Relaxed crystal structures

Ca6Ga2As2Se5 (R-3m), relaxed in r2SCAN+rVV10:
{"group": "R-3m", "cell": {"a": 4.102, "c": 76.19}, "sites": [["Se", "3a", 0, 0, 0], ["Ca", "6c", 0, 0, 0.356], ["Se", "6c", 0, 0, 0.712], ["Ca", "6c", 0, 0, 0.068], ["Se", "6c", 0, 0, 0.424], ["Ca", "6c", 0, 0, 0.78], ["As", "6c", 0, 0, 0.138], ["Ga", "6c", 0, 0, 0.4841]]}

Sr6Ga2As2Se5 (R-3m), relaxed in r2SCAN+rVV10:
{"group": "R-3m", "cell": {"a": 4.281, "c": 79.998}, "sites": [["Se", "3a", 0, 0, 0], ["Sr", "6c", 0, 0, 0.3564], ["Se", "6c", 0, 0, 0.7128], ["Sr", "6c", 0, 0, 0.0692], ["Se", "6c", 0, 0, 0.4256], ["Sr", "6c", 0, 0, 0.782], ["As", "6c", 0, 0, 0.1402], ["Ga", "6c", 0, 0, 0.4849]]}

Yb6Ga2As2Se5 (R-3m), relaxed in r2SCAN+rVV10:
{"group": "R-3m", "cell": {"a": 4.049, "c": 74.488}, "sites": [["Se", "3a", 0, 0, 0], ["Yb", "6c", 0, 0, 0.3559], ["Se", "6c", 0, 0, 0.7118], ["Yb", "6c", 0, 0, 0.0677], ["Se", "6c", 0, 0, 0.4237], ["Yb", "6c", 0, 0, 0.7798], ["As", "6c", 0, 0, 0.1373], ["Ga", "6c", 0, 0, 0.4837]]}

Mg6Ga2As2Se5 (R-3m), relaxed in r2SCAN+rVV10:
{"group": "R-3m", "cell": {"a": 3.859, "c": 71.518}, "sites": [["Se", "3a", 0, 0, 0], ["Mg", "6c", 0, 0, 0.3553], ["Se", "6c", 0, 0, 0.7107], ["Mg", "6c", 0, 0, 0.066], ["Se", "6c", 0, 0, 0.4214], ["Mg", "6c", 0, 0, 0.7766], ["As", "6c", 0, 0, 0.1342], ["Ga", "6c", 0, 0, 0.483]]}

Ca8Ga2As2Se7 (P-3m1), relaxed in r2SCAN+rVV10:
{"group": "P-3m1", "cell": {"a": 4.118, "c": 32.226}, "sites": [["Se", "1a", 0, 0, 0], ["Ca", "2d", "1/3", "2/3", 0.0535], ["Se", "2d", "1/3", "2/3", 0.8931], ["Ca", "2c", 0, 0, 0.1604], ["Se", "2d", "1/3", "2/3", 0.2139], ["Ca", "2d", "1/3", "2/3", 0.7326], ["Se", "2c", 0, 0, 0.3208], ["Ca", "2d", "1/3", "2/3", 0.3741], ["As", "2d", "1/3", "2/3", 0.5677], ["Ga", "2c", 0, 0, 0.4624]]}

Ca6Ga2As2Se5 (P63/mmc), relaxed in r2SCAN+rVV10:
{"group": "P6_3/mmc", "cell": {"a": 4.096, "c": 50.932}, "sites": [["Se", "2a", 0, 0, 0], ["Ca", "4f", "1/3", "2/3", 0.034], ["Se", "4f", "1/3", "2/3", 0.9321], ["Ca", "4e", 0, 0, 0.1019], ["Se", "4f", "1/3", "2/3", 0.1358], ["Ca", "4f", "1/3", "2/3", 0.8303], ["As", "4e", 0, 0, 0.2066], ["Ga", "4f", "1/3", "2/3", 0.226]]}

Ca6Ga2As2Se5 (R3m), relaxed in r2SCAN+rVV10:
{"group": "R3m", "cell": {"a": 4.109, "c": 76.413}, "sites": [["Se", "3a", 0, 0, 0], ["Ca", "3a", 0, 0, 0.3558], ["Se", "3a", 0, 0, 0.7118], ["Ca", "3a", 0, 0, 0.0676], ["Se", "3a", 0, 0, 0.4237], ["Ca", "3a", 0, 0, 0.7794], ["As", "3a", 0, 0, 0.1376], ["Ga", "3a", 0, 0, 0.4835], ["As", "3a", 0, 0, 0.515], ["Ga", "3a", 0, 0, 0.8606], ["Ca", "3a", 0, 0, 0.2205], ["Se", "3a", 0, 0, 0.5763], ["Ca", "3a", 0, 0, 0.9321], ["Se", "3a", 0, 0, 0.2882], ["Ca", "3a", 0, 0, 0.644]]}
